Relaxed point defects in InAsO4 (Cmcm)

Each is one defect in a periodic cell, named by the atoms that it adds and removes. Nearby atoms may have rearranged, and its site needn't be the most stable one. Unless it was free, the lattice is the bulk crystal's, which may come from another functional.

O in place of one As atom (As15In16O65, charge +2, atomic moments summing to 0.8 μB), loosely relaxed in r2SCAN:
96
Lattice="11.1723 0 0 5.5862 -8.2021 -6.8627 5.5862 8.2021 -6.8627" pbc="T T T"
As 13.958 -1.158 -12.031
As 19.547 -1.187 -12.024
O 9.802 -0.173 -12.042
O 18.161 -0.166 -12.007
O 12.54 -0.113 -12.038
O 15.352 -0.149 -12.034
O 13.976 -2.003 -10.592
O 19.587 -2.033 -10.587
O 16.658 2.077 -10.559
O 10.852 2.273 -10.642
In 11.15 0.016 -10.305
In 16.75 -0.017 -10.297
O 11.251 -2.058 -10.156
In 14.071 4.052 -10.229
In 19.47 4.12 -10.205
O 13.722 2.014 -10.081
O 16.767 -2.087 -10.022
O 8.296 2.03 -9.995
O 9.914 -3.97 -8.793
As 11.273 -2.911 -8.73
O 7.09 -3.863 -8.575
O 12.671 -3.898 -8.647
As 16.82 -2.906 -8.561
O 9.763 0.191 -8.615
O 12.503 0.164 -8.606
O 15.319 0.215 -8.635
O 18.117 0.164 -8.566
As 8.336 1.177 -8.555
As 13.901 1.181 -8.613
O 15.369 4.189 -8.562
O 9.762 4.286 -8.553
O 12.577 4.291 -8.602
As 11.167 5.29 -8.579
O 15.443 -3.952 -8.547
O 6.975 4.209 -8.537
As 16.756 5.201 -8.539
O 8.443 -6.042 -7.161
O 11.113 -2.15 -7.238
O 13.929 2.029 -7.18
O 14.148 -6.172 -7.091
In 8.758 -3.956 -7.058
O 16.756 -2.059 -7.117
O 8.379 1.999 -7.103
O 11.18 6.119 -7.124
O 16.739 5.927 -7.034
In 13.938 -4.11 -6.885
In 11.12 -0.07 -6.859
In 16.712 0.016 -6.866
In 13.951 4.1 -6.859
In 5.58 7.965 -6.853
In 11.18 8.192 -6.862
In 8.393 4.091 -6.828
O 11.219 -6.11 -6.613
O 13.976 -2.073 -6.555
O 8.348 -1.988 -6.634
O 11.158 2.005 -6.602
O 5.59 2.079 -6.597
O 8.324 6.203 -6.614
O 13.986 6.196 -6.62
O 6.345 -5.288 -6.238
O 6.805 -4.384 -5.541
O 9.749 -4.295 -5.164
As 8.341 -1.201 -5.153
As 11.182 2.865 -5.172
O 9.806 3.905 -5.166
O 12.57 3.886 -5.182
O 15.361 3.898 -5.163
As 11.176 -5.303 -5.147
O 12.558 -4.281 -5.131
As 13.959 -1.197 -5.127
O 9.781 -0.261 -5.101
O 6.967 -0.183 -5.133
O 12.526 -0.24 -5.148
O 15.341 -0.179 -5.141
As 5.606 2.909 -5.142
O 7.018 3.899 -5.12
O 4.134 -4.457 -5.003
O 4.599 -5.76 -4.91
O 8.273 -2.156 -3.78
O 13.96 -2.029 -3.675
O 5.595 2.068 -3.695
O 11.182 2.063 -3.702
In 13.944 4.065 -3.501
In 5.58 0.013 -3.417
In 11.196 -0.001 -3.408
In 8.498 4.098 -3.447
O 5.557 -2.056 -3.155
O 2.761 1.982 -3.174
O 11.151 -2.08 -3.069
O 8.443 2.014 -3.123
O 4.181 0.188 -1.684
O 7.01 0.211 -1.673
O 9.827 0.157 -1.652
As 2.809 1.223 -1.689
As 8.425 1.184 -1.677
O 1.357 0.271 -1.591

O in place of one In atom (As16In15O65, charge +1), loosely relaxed in r2SCAN:
96
Lattice="11.1723 0 0 5.5862 -8.2021 -6.8627 5.5862 8.2021 -6.8627" pbc="T T T"
As 19.579 -1.206 -12.033
O 15.441 -0.234 -12.005
O 18.173 -0.214 -12.046
O 20.962 -0.187 -12.033
As 13.989 -1.158 -11.946
O 12.695 -0.076 -11.87
O 19.556 -2.036 -10.576
O 11.143 2.093 -10.647
O 16.766 2.07 -10.56
O 14.012 -2.033 -10.514
In 11.204 0.012 -10.359
In 8.397 -4.117 -10.274
In 13.948 -4.099 -10.275
In 16.804 -0.011 -10.291
O 11.182 -2.081 -10.032
O 16.784 -2.091 -10.027
O 8.35 2.049 -10.014
O 13.986 2.037 -10
As 16.722 5.265 -8.721
O 7 -3.916 -8.578
O 9.776 -3.92 -8.57
O 12.566 -3.921 -8.562
O 15.351 -3.914 -8.582
As 11.171 -2.904 -8.574
As 16.762 -2.929 -8.577
O 6.997 0.175 -8.572
O 9.808 0.212 -8.603
O 12.558 0.19 -8.581
O 15.381 0.168 -8.584
As 8.391 1.187 -8.578
As 13.976 1.16 -8.573
O 9.748 4.289 -8.562
O 12.552 4.26 -8.567
As 11.161 5.282 -8.559
O 15.33 4.341 -8.534
O 6.966 4.373 -8.517
O 14.057 -6.209 -7.168
O 8.286 -6.206 -7.125
O 11.164 -2.066 -7.127
O 16.756 -2.094 -7.124
O 8.38 2.032 -7.132
O 13.982 1.996 -7.12
O 11.167 6.1 -7.1
In 8.381 -4.096 -6.873
In 13.964 -4.096 -6.876
In 5.59 -0.021 -6.851
In 11.17 0.015 -6.858
O 5.698 6.268 -6.932
O 5.568 -6.059 -6.766
In 13.889 4.048 -6.826
In 8.415 4.093 -6.823
O 16.722 7.513 -6.828
O 11.182 -6.108 -6.598
O 8.387 -2.011 -6.595
O 13.941 -2.009 -6.593
O 5.594 2.058 -6.595
O 11.175 2.102 -6.558
O 14.082 6.126 -6.606
O 8.287 6.176 -6.529
As 5.574 -5.311 -5.261
O 6.976 -4.298 -5.196
O 15.349 -4.285 -5.196
As 5.583 2.903 -5.151
O 6.974 3.922 -5.15
O 15.351 3.906 -5.159
As 11.17 -5.279 -5.137
O 9.757 -4.293 -5.134
O 12.575 -4.281 -5.139
As 8.388 -1.181 -5.138
As 13.943 -1.176 -5.14
O 4.185 -0.189 -5.136
O 6.973 -0.194 -5.124
O 9.782 -0.171 -5.136
O 12.548 -0.165 -5.128
As 11.159 2.95 -5.115
O 12.564 3.943 -5.115
O 9.765 3.958 -5.13
O 8.375 -2.065 -3.714
O 13.953 -2.042 -3.702
O 5.563 2.082 -3.692
O 11.138 2.161 -3.643
In 2.861 -4.107 -3.464
In 8.277 -4.126 -3.467
In 5.556 0 -3.419
In 11.168 0.087 -3.381
O 11.151 -2.061 -3.247
O 8.33 2.033 -3.177
O 5.58 -2.087 -3.145
O 2.767 2.01 -3.135
O 9.646 0.02 -1.913
O 12.605 0.028 -1.804
As 8.387 1.126 -1.76
O 4.193 0.198 -1.685
O 6.922 0.217 -1.702
As 2.729 1.116 -1.708
In 5.582 0.001 -0.002

O in place of one In atom (As16In15O65, charge -1, atomic moments summing to 1.8 μB), loosely relaxed in r2SCAN:
96
Lattice="11.1723 0 0 5.5862 -8.2021 -6.8627 5.5862 8.2021 -6.8627" pbc="T T T"
As 13.952 -1.158 -11.954
As 19.564 -1.159 -11.957
O 15.405 -0.224 -12.003
O 18.111 -0.224 -12.005
O 9.69 -0.097 -11.867
O 12.656 -0.096 -11.865
O 11.169 2.129 -10.632
O 14.013 -2.058 -10.537
O 19.507 -2.056 -10.538
O 16.757 2.074 -10.527
In 11.175 0.04 -10.365
In 8.411 -4.103 -10.269
In 13.932 -4.103 -10.268
In 16.759 -0.011 -10.289
O 11.173 -2.053 -9.994
O 16.759 -2.076 -9.997
O 8.337 2.04 -9.988
O 14.002 2.045 -9.98
As 16.756 5.218 -8.756
O 6.994 -3.919 -8.58
O 9.778 -3.91 -8.551
O 15.347 -3.921 -8.581
As 11.171 -2.895 -8.553
As 16.756 -2.937 -8.565
O 6.983 0.179 -8.555
O 9.792 0.221 -8.557
O 12.552 0.221 -8.551
O 15.361 0.181 -8.551
O 9.768 4.284 -8.56
O 12.567 4.28 -8.56
As 11.169 5.294 -8.572
O 12.563 -3.912 -8.549
As 8.378 1.191 -8.549
As 13.966 1.191 -8.544
O 6.991 4.331 -8.541
O 15.345 4.336 -8.544
O 8.414 -6.22 -7.179
O 13.943 -6.22 -7.182
O 11.17 -2.06 -7.104
O 16.754 -2.103 -7.113
O 8.364 2.058 -7.115
O 13.981 2.056 -7.109
O 11.169 6.114 -7.118
O 16.779 6.176 -7.039
O 16.71 7.45 -6.972
In 11.165 -8.187 -6.867
In 8.353 -4.156 -6.864
In 13.989 -4.155 -6.863
O 5.586 -6.034 -6.779
In 5.587 -0.035 -6.845
In 11.169 0.013 -6.85
In 8.433 4.124 -6.819
In 13.902 4.123 -6.819
O 11.179 -6.119 -6.565
O 8.396 -2.055 -6.589
O 13.944 -2.053 -6.586
O 5.586 2.05 -6.609
O 11.172 2.1 -6.555
O 8.3 6.183 -6.541
O 14.048 6.183 -6.545
As 5.585 -5.352 -5.302
O 6.979 -4.284 -5.186
O 15.363 -4.282 -5.187
As 5.584 2.903 -5.17
O 6.97 3.929 -5.173
O 15.373 3.931 -5.176
As 11.171 -5.29 -5.117
O 9.764 -4.297 -5.115
O 12.576 -4.292 -5.113
As 8.401 -1.21 -5.146
As 13.942 -1.209 -5.143
O 4.184 -0.213 -5.14
O 6.985 -0.215 -5.14
O 9.783 -0.181 -5.141
O 12.558 -0.182 -5.138
As 11.169 2.961 -5.121
O 9.774 3.963 -5.13
O 12.566 3.961 -5.128
O 8.392 -2.065 -3.705
O 13.955 -2.064 -3.701
O 5.584 2.07 -3.725
O 11.165 2.174 -3.653
In 2.919 -4.132 -3.483
In 8.249 -4.13 -3.483
In 5.582 -0.008 -3.432
In 11.173 0.109 -3.373
O 5.587 -2.107 -3.173
O 11.172 -2.051 -3.236
O 2.831 2.042 -3.183
O 8.333 2.042 -3.184
O 9.642 0.03 -1.934
O 12.677 0.045 -1.91
As 2.779 1.138 -1.76
As 8.382 1.138 -1.762
O 4.227 0.18 -1.736
O 6.931 0.186 -1.73

O in place of one In atom (As16In15O65, charge -3), loosely relaxed in r2SCAN:
96
Lattice="11.1723 0 0 5.5862 -8.2021 -6.8627 5.5862 8.2021 -6.8627" pbc="T T T"
As 13.966 -1.16 -11.985
O 15.428 -0.22 -12.006
As 19.575 -1.141 -11.946
O 18.131 -0.174 -11.941
O 9.691 -0.08 -11.855
O 12.689 -0.086 -11.856
O 11.145 2.03 -10.658
O 14.021 -2.086 -10.574
O 19.526 -2.069 -10.539
O 16.736 2.105 -10.524
In 11.196 -0.072 -10.392
In 16.742 0.019 -10.286
In 13.876 4.033 -10.313
In 19.492 4.087 -10.269
O 11.168 -2.133 -10.03
O 16.768 -2.042 -9.981
O 8.389 2.013 -9.999
O 13.925 1.97 -10.027
O 15.311 4.183 -8.685
O 9.761 -3.949 -8.579
O 12.568 -3.936 -8.576
O 18.147 -3.897 -8.588
As 11.164 -2.957 -8.58
O 6.986 0.192 -8.552
O 9.807 0.161 -8.566
O 12.563 0.154 -8.555
As 8.414 1.169 -8.556
As 13.945 1.178 -8.553
O 6.994 4.187 -8.585
O 9.773 4.288 -8.578
O 12.557 4.285 -8.564
As 11.164 5.305 -8.561
O 15.334 -3.832 -8.54
As 16.758 -2.884 -8.541
O 15.37 0.199 -8.542
As 16.732 5.208 -8.516
O 16.156 -6.848 -7.699
O 8.293 -6.229 -7.208
O 11.18 -2.124 -7.127
O 16.792 -2.048 -7.092
O 8.405 2.025 -7.116
O 13.955 2.067 -7.137
O 11.147 6.139 -7.12
O 13.795 -6.171 -6.988
O 16.652 -5.688 -6.988
O 16.64 5.741 -6.972
In 11.279 -8.165 -6.851
In 8.362 -4.179 -6.894
In 13.921 -4.113 -6.851
In 8.351 4.132 -6.869
In 14.084 4.185 -6.894
In 11.208 -0.056 -6.829
In 5.603 0.021 -6.822
O 11.05 -6.091 -6.551
O 8.385 -2.079 -6.626
O 14.004 -2.03 -6.562
O 11.183 2.019 -6.634
O 5.594 2.097 -6.595
O 8.387 6.184 -6.564
O 13.875 6.218 -6.528
As 5.484 -5.345 -5.244
O 6.921 -4.385 -5.235
As 8.419 -1.236 -5.176
O 7.051 -0.173 -5.159
As 11.206 2.866 -5.189
O 9.801 3.867 -5.178
O 12.594 3.888 -5.21
As 11.121 -5.262 -5.112
O 9.705 -4.279 -5.131
O 12.513 -4.252 -5.122
O 15.296 -4.299 -5.114
As 14.016 -1.181 -5.111
O 9.838 -0.281 -5.144
O 4.253 -0.183 -5.099
O 12.594 -0.215 -5.117
As 5.61 2.936 -5.144
O 4.19 3.897 -5.119
O 7.028 3.903 -5.131
O 8.288 -2.129 -3.778
O 11.243 2.027 -3.75
O 14.04 -2.068 -3.7
O 5.668 2.09 -3.708
In 13.924 4.08 -3.452
In 8.427 4.066 -3.422
In 5.797 0.042 -3.333
In 11.197 -0.045 -3.247
O 2.873 2.047 -3.187
O 11.228 -2.181 -3.124
O 5.603 -2.045 -3.14
O 8.511 2.082 -2.968
O 9.479 -0.241 -2.088
O 1.657 -0.061 -1.949
As 2.833 1.11 -1.786
O 4.341 0.267 -1.713
O 7.049 0.293 -1.608
As 8.66 1.16 -1.541

O in place of one In atom (As16In15O65, charge -5), loosely relaxed in r2SCAN:
96
Lattice="11.1723 0 0 5.5862 -8.2021 -6.8627 5.5862 8.2021 -6.8627" pbc="T T T"
As 19.833 -1.192 -12.091
O 15.502 -0.295 -12.049
O 18.231 -0.219 -12.021
As 13.994 -1.122 -11.944
O 12.812 0.049 -11.785
O 9.492 0.228 -11.612
O 19.561 -2.083 -10.648
O 16.763 2.073 -10.62
O 11.244 2.159 -10.554
O 14.051 -2.041 -10.529
In 11.205 0.002 -10.48
In 16.902 -0.018 -10.397
In 13.9 -4.079 -10.256
In 19.519 -4.092 -10.27
O 14.041 2.087 -10.075
O 16.815 -2.077 -10.02
O 8.283 2.301 -9.963
O 11.264 -2.053 -9.902
O 9.829 0.323 -8.657
O 15.351 4.447 -8.717
O 6.98 -3.926 -8.566
O 15.357 -3.892 -8.627
As 16.761 -2.915 -8.586
O 7.062 0.235 -8.642
O 12.627 0.237 -8.631
O 15.433 0.235 -8.643
As 14.023 1.248 -8.634
As 8.427 1.32 -8.636
O 9.667 4.312 -8.608
O 12.544 4.261 -8.56
As 11.118 5.219 -8.594
O 9.797 -3.899 -8.51
O 12.602 -3.945 -8.472
As 11.223 -2.919 -8.48
As 16.688 5.687 -8.48
O 6.891 4.467 -8.381
O 13.833 -6.343 -7.286
O 16.763 -2.039 -7.16
O 14.026 2.125 -7.21
O 10.985 6.088 -7.174
O 8.232 -6.236 -7.127
O 11.179 -2.012 -7.072
O 8.386 2.045 -7.119
In 5.689 0.057 -6.958
In 11.204 0.082 -6.974
In 14.157 4.257 -6.894
In 11.427 8.103 -6.879
In 14.271 -4.36 -6.762
In 8.336 -4.179 -6.848
In 8.316 4.144 -6.833
O 8.376 -2.066 -6.662
O 11.172 2.142 -6.683
O 13.652 6.303 -6.685
O 11.081 -6.218 -6.638
O 16.348 -5.458 -6.613
O 14.007 -2.194 -6.609
O 5.652 2.11 -6.616
O 16.14 5.211 -6.48
O 8.189 6.197 -6.489
O 4.849 6.364 -5.626
O 12.599 -4.377 -5.277
As 14.026 -1.171 -5.292
O 9.816 -0.16 -5.273
O 12.643 -0.153 -5.329
O 15.42 -0.144 -5.331
As 11.166 -5.33 -5.229
O 9.777 -4.309 -5.219
As 8.429 -1.172 -5.244
O 6.996 -0.216 -5.211
As 11.188 2.912 -5.19
O 12.558 3.937 -5.173
O 6.997 -4.171 -5.083
As 5.571 2.869 -5.121
O 6.949 3.9 -5.062
O 9.756 3.885 -5.138
As 5.484 -5.053 -5.022
O 15.188 3.539 -5.003
O 4.094 -4.044 -4.79
O 8.5 -1.977 -3.787
O 11.248 1.948 -3.826
O 14.158 -1.778 -3.737
O 5.706 1.944 -3.73
In 11.28 -0.187 -3.48
In 5.474 -0.092 -3.463
In 8.417 -4.035 -3.42
In 13.533 -3.771 -3.354
O 11.497 -2.326 -3.436
O 5.679 -2.135 -3.178
O 8.423 2.067 -3.242
O 2.873 2.061 -3.075
O 9.736 0.032 -2.011
O 12.675 0.022 -1.89
O 6.978 0.1 -1.884
As 8.425 1.062 -1.896
O 4.261 0.203 -1.667
As 2.771 1.096 -1.704

O in place of one In atom (As16In15O65, charge -2, atomic moments summing to 0.8 μB), loosely relaxed in r2SCAN:
96
Lattice="11.1723 0 0 5.5862 -8.2021 -6.8627 5.5862 8.2021 -6.8627" pbc="T T T"
O 15.432 -0.236 -11.997
O 18.081 -0.24 -12
As 13.956 -1.135 -11.929
As 19.562 -1.133 -11.927
O 12.747 0.001 -11.757
O 9.588 0.012 -11.747
O 11.169 2.155 -10.602
O 14.011 -2.074 -10.535
O 19.502 -2.073 -10.533
O 16.754 2.083 -10.545
In 11.173 0.051 -10.383
In 16.758 -0.001 -10.29
O 16.755 -2.07 -9.991
O 11.169 -2.045 -9.999
O 8.326 2.055 -9.989
O 14.009 2.056 -9.986
As 16.761 5.279 -8.707
O 6.992 -3.923 -8.59
O 9.775 -3.909 -8.556
O 12.565 -3.908 -8.557
O 15.351 -3.928 -8.589
As 11.17 -2.895 -8.562
As 16.756 -2.941 -8.568
O 6.984 0.188 -8.556
O 9.788 0.231 -8.558
O 12.552 0.232 -8.555
O 15.356 0.19 -8.555
As 8.379 1.207 -8.553
As 13.961 1.209 -8.55
O 6.998 4.315 -8.596
O 9.767 4.288 -8.566
O 12.577 4.288 -8.566
O 15.347 4.321 -8.595
As 11.172 5.286 -8.584
O 8.413 -6.232 -7.187
O 13.933 -6.232 -7.195
O 11.168 -2.058 -7.113
O 16.753 -2.105 -7.116
O 8.363 2.076 -7.119
O 13.98 2.078 -7.118
O 11.175 6.111 -7.133
O 16.792 5.939 -6.967
In 8.33 -4.173 -6.863
In 14.01 -4.175 -6.864
In 5.584 -0.031 -6.859
In 11.168 0.013 -6.862
O 5.584 -5.942 -6.754
In 8.392 4.159 -6.847
In 13.952 4.161 -6.846
O 5.547 7.218 -6.719
O 11.173 -6.126 -6.58
O 8.389 -2.064 -6.594
O 13.947 -2.065 -6.596
O 5.585 2.051 -6.615
O 11.172 2.097 -6.597
O 8.316 6.215 -6.523
O 14.048 6.218 -6.521
As 5.584 -5.301 -5.256
As 8.397 -1.204 -5.16
As 13.942 -1.205 -5.162
O 6.979 -0.209 -5.16
O 9.78 -0.179 -5.16
O 12.559 -0.18 -5.16
O 15.358 -0.209 -5.161
As 5.587 2.9 -5.174
As 11.172 2.948 -5.157
O 6.979 3.91 -5.167
O 9.773 3.949 -5.158
O 12.573 3.945 -5.157
O 15.368 3.913 -5.166
As 11.17 -5.288 -5.137
O 6.995 -4.252 -5.144
O 9.766 -4.293 -5.146
O 12.575 -4.293 -5.145
O 15.347 -4.249 -5.146
O 8.377 -2.036 -3.709
O 13.964 -2.038 -3.711
O 5.58 2.06 -3.733
O 11.167 2.137 -3.701
In 2.853 -4.109 -3.464
In 8.32 -4.107 -3.462
In 5.581 -0.013 -3.435
In 11.172 0.067 -3.364
In 2.816 4.087 -3.42
In 8.357 4.087 -3.42
O 11.172 -2.089 -3.28
O 5.584 -2.108 -3.183
O 2.827 2.037 -3.182
O 8.331 2.04 -3.189
O 9.644 0.02 -1.939
O 12.68 0.024 -1.916
As 2.768 1.117 -1.767
As 8.392 1.118 -1.776
O 4.231 0.175 -1.738
O 6.928 0.179 -1.74
In 5.582 0.003 -0.008

O in place of one In atom (As16In15O65, charge -4, atomic moments summing to 0.8 μB), loosely relaxed in r2SCAN:
96
Lattice="11.1723 0 0 5.5862 -8.2021 -6.8627 5.5862 8.2021 -6.8627" pbc="T T T"
As 19.772 -1.142 -12.063
O 15.478 -0.291 -12.051
As 13.972 -1.128 -11.953
O 18.184 -0.235 -12.019
O 12.795 0.045 -11.782
O 9.475 0.248 -11.608
O 19.596 -2.083 -10.652
O 16.772 2.071 -10.604
O 11.256 2.163 -10.57
O 14.045 -2.057 -10.547
In 11.196 0.02 -10.461
In 16.856 -0.019 -10.378
In 13.916 -4.095 -10.271
In 19.546 -4.099 -10.291
O 14.051 2.083 -10.059
O 16.822 -2.081 -10.026
O 8.308 2.204 -9.967
O 11.272 -2.036 -9.904
O 15.36 4.416 -8.691
O 7.007 -3.926 -8.588
O 15.369 -3.911 -8.646
As 16.776 -2.937 -8.6
O 7.036 0.206 -8.617
O 15.411 0.22 -8.623
O 9.818 0.284 -8.625
O 12.611 0.255 -8.609
As 14.014 1.25 -8.615
As 8.411 1.267 -8.604
O 9.712 4.273 -8.581
O 12.567 4.274 -8.565
As 11.139 5.224 -8.586
As 16.706 5.622 -8.563
O 9.81 -3.897 -8.534
O 12.614 -3.94 -8.489
As 11.235 -2.914 -8.489
O 6.922 4.45 -8.491
O 13.818 -6.328 -7.261
O 8.261 -6.217 -7.158
O 16.759 -2.086 -7.159
O 14.032 2.134 -7.195
O 11.017 6.092 -7.166
O 11.18 -2.029 -7.068
O 8.371 2.05 -7.117
In 8.374 -4.161 -6.863
In 5.647 -0.001 -6.938
In 11.195 0.064 -6.949
In 8.313 4.148 -6.852
In 14.128 4.256 -6.901
In 11.359 8.134 -6.878
In 14.272 -4.342 -6.784
O 16.375 -5.497 -6.659
O 11.177 2.134 -6.676
O 13.729 6.31 -6.677
O 11.093 -6.186 -6.623
O 13.99 -2.191 -6.604
O 8.38 -2.053 -6.648
O 5.634 2.06 -6.614
O 16.26 5.371 -6.45
O 8.177 6.197 -6.509
O 4.914 6.43 -5.598
As 13.985 -1.206 -5.259
O 12.619 -0.162 -5.297
O 15.393 -0.196 -5.28
O 9.789 -0.141 -5.252
As 11.186 -5.315 -5.203
O 12.618 -4.358 -5.229
O 9.801 -4.288 -5.202
As 8.414 -1.171 -5.223
O 6.977 -0.217 -5.203
As 11.191 2.95 -5.212
O 9.762 3.918 -5.167
O 12.58 3.954 -5.198
As 5.527 -5.092 -5.076
O 7.026 -4.194 -5.112
As 5.588 2.829 -5.128
O 15.269 3.655 -5.067
O 6.96 3.864 -5.093
O 4.146 -4.062 -4.842
O 8.441 -1.983 -3.767
O 11.235 2.044 -3.807
O 14.048 -1.864 -3.72
O 5.662 1.949 -3.712
In 5.493 -0.1 -3.456
In 11.233 -0.051 -3.467
In 8.418 -4.048 -3.435
In 13.726 -3.912 -3.364
O 11.308 -2.177 -3.406
O 5.63 -2.151 -3.183
O 8.399 2.046 -3.232
O 2.877 2.056 -3.126
O 9.723 0.043 -1.97
O 6.963 0.098 -1.855
O 12.662 0.053 -1.912
As 8.404 1.067 -1.864
O 4.244 0.198 -1.687
As 2.77 1.115 -1.733

As in place of one O atom (As17In16O63, charge +1), loosely relaxed in r2SCAN:
96
Lattice="11.1723 0 0 5.5862 -8.2021 -6.8627 5.5862 8.2021 -6.8627" pbc="T T T"
In 16.753 -0.005 -13.655
As 19.522 -1.194 -11.959
O 9.777 -0.227 -11.965
O 12.562 -0.219 -11.96
O 15.35 -0.129 -11.977
O 18.164 -0.13 -11.981
As 13.989 -1.187 -11.95
O 11.162 2.109 -10.588
O 16.757 2.178 -10.575
O 13.993 -2.02 -10.505
O 19.52 -2.032 -10.517
In 11.165 0.01 -10.273
In 16.759 0.114 -10.264
O 16.756 -1.964 -10.065
O 11.172 -2.102 -10
O 8.401 2.021 -10.034
O 13.932 2.011 -10.037
O 9.766 -3.971 -8.562
O 12.571 -3.972 -8.555
O 15.342 -3.789 -8.608
O 18.16 -3.797 -8.613
As 11.167 -2.952 -8.563
As 16.755 -2.79 -8.617
O 6.97 0.232 -8.563
O 9.776 0.177 -8.578
O 12.556 0.173 -8.579
O 15.368 0.229 -8.562
As 8.39 1.206 -8.571
As 13.945 1.198 -8.572
O 7.012 4.176 -8.595
O 15.322 4.175 -8.599
O 9.769 4.329 -8.579
O 12.563 4.325 -8.581
As 16.752 5.119 -8.621
As 11.168 5.332 -8.561
As 16.701 -6.056 -7.402
O 7.881 -6.136 -7.255
O 14.497 -6.135 -7.274
O 11.172 -2.12 -7.112
O 16.757 -2.003 -7.142
O 8.406 2.033 -7.118
O 13.928 2.029 -7.12
O 16.749 5.88 -7.12
O 11.169 6.143 -7.095
In 8.367 -4.019 -6.887
In 13.962 -4.002 -6.881
In 11.165 -0.023 -6.876
In 5.586 0.065 -6.839
In 8.406 4.106 -6.847
In 13.928 4.103 -6.85
In 5.601 7.878 -6.817
O 11.187 -6.112 -6.615
O 8.343 -1.956 -6.626
O 14.003 -1.94 -6.631
O 11.164 2.048 -6.572
O 5.587 2.139 -6.589
O 13.95 6.183 -6.556
O 8.379 6.187 -6.545
As 5.573 -5.247 -5.174
As 11.17 -5.234 -5.188
O 6.996 -4.255 -5.154
O 9.743 -4.273 -5.211
O 12.592 -4.264 -5.206
As 8.351 -1.166 -5.15
As 13.99 -1.153 -5.153
O 9.778 -0.202 -5.16
O 12.562 -0.192 -5.165
O 15.328 -4.245 -5.146
O 4.197 -0.125 -5.112
O 6.972 -0.136 -5.111
As 11.166 2.858 -5.109
As 5.583 2.974 -5.14
O 9.777 3.884 -5.112
O 12.558 3.878 -5.113
O 6.993 3.963 -5.137
O 15.341 3.954 -5.14
O 8.363 -2.042 -3.727
O 13.977 -2.03 -3.731
O 11.167 1.983 -3.676
O 5.586 2.148 -3.681
In 11.178 -0.143 -3.496
In 2.8 -4.102 -3.437
In 8.357 -4.115 -3.443
In 5.579 0.087 -3.395
In 8.372 4.102 -3.433
In 13.962 4.093 -3.436
O 11.174 -2.228 -3.192
O 2.781 2.005 -3.194
O 8.384 2.012 -3.201
O 5.582 -1.971 -3.109
O 9.696 -0.051 -1.885
O 12.641 -0.041 -1.863
As 2.713 1.124 -1.782
As 8.457 1.112 -1.804
O 4.207 0.312 -1.618
O 6.963 0.317 -1.615

As in place of one O atom (As17In16O63, charge +3), loosely relaxed in r2SCAN:
96
Lattice="11.1723 0 0 5.5862 -8.2021 -6.8627 5.5862 8.2021 -6.8627" pbc="T T T"
In 16.75 -0.024 -13.626
As 13.984 -1.241 -11.96
As 19.535 -1.242 -11.971
O 12.549 -0.255 -12.026
O 20.973 -0.257 -12.043
O 18.176 -0.181 -11.958
O 15.343 -0.182 -11.949
O 11.167 2.115 -10.93
O 14.005 -2.09 -10.513
O 19.524 -2.084 -10.52
O 16.761 2.144 -10.488
In 11.169 0.11 -10.309
In 16.763 0.1 -10.26
In 8.486 4.085 -10.298
In 13.855 4.079 -10.303
O 11.176 -2.033 -10.054
O 16.769 -2.025 -10.048
O 8.459 1.991 -10.042
O 13.89 1.984 -10.047
O 15.306 4.113 -8.659
O 18.203 4.111 -8.658
O 9.762 -3.907 -8.595
O 12.578 -3.912 -8.594
As 11.169 -2.873 -8.62
As 16.78 -2.698 -8.553
O 6.981 0.19 -8.565
O 9.808 0.178 -8.585
O 12.535 0.179 -8.588
O 15.367 0.189 -8.564
As 8.4 1.181 -8.577
As 13.946 1.177 -8.579
O 9.789 4.299 -8.555
O 12.551 4.296 -8.558
As 16.754 5.022 -8.648
O 15.536 -3.997 -8.483
O 17.973 -4.023 -8.484
As 11.172 5.325 -8.522
As 16.681 -5.479 -8.098
O 8.04 -6.05 -7.159
O 14.396 -6.017 -7.235
O 11.181 -2.131 -7.119
O 16.764 -1.98 -7.076
O 8.4 1.996 -7.114
O 13.934 1.994 -7.117
O 16.755 5.681 -7.095
O 11.172 6.116 -7.049
In 11.174 -0.027 -6.851
In 8.387 4.073 -6.88
In 13.946 4.068 -6.879
In 8.558 -3.999 -6.793
In 13.763 -3.983 -6.786
In 5.591 0.12 -6.825
In 5.6 7.672 -6.813
O 8.373 -1.932 -6.619
O 13.988 -1.923 -6.621
O 5.579 2.17 -6.645
O 8.361 6.149 -6.563
O 13.977 6.144 -6.571
O 11.192 -6.122 -6.538
O 11.165 2.035 -6.494
As 5.581 -5.121 -5.45
O 7.009 -4.146 -5.227
O 15.323 -4.143 -5.228
As 5.577 2.94 -5.166
O 6.977 3.934 -5.166
O 15.342 3.922 -5.157
As 11.17 -5.27 -5.09
O 9.784 -4.263 -5.094
O 12.558 -4.261 -5.088
As 8.362 -1.153 -5.124
As 13.991 -1.146 -5.124
O 9.795 -0.186 -5.106
O 12.557 -0.183 -5.11
O 4.204 -0.121 -5.108
O 6.974 -0.129 -5.107
As 11.163 2.892 -5.069
O 9.755 3.881 -5.073
O 12.569 3.882 -5.072
O 8.374 -2.029 -3.701
O 13.978 -2.021 -3.701
O 5.589 2.127 -3.695
O 11.164 2.055 -3.577
In 2.876 4.023 -3.47
In 8.265 4.021 -3.482
In 11.183 -0.123 -3.425
In 5.581 0.055 -3.387
O 11.177 -2.177 -3.117
O 5.588 -1.993 -3.079
O 2.725 1.967 -3.095
O 8.443 1.959 -3.121
As 8.435 1.13 -1.667
O 1.342 0.121 -1.607
O 9.822 0.09 -1.627
O 4.188 0.247 -1.584
O 6.981 0.261 -1.576
As 2.745 1.15 -1.633
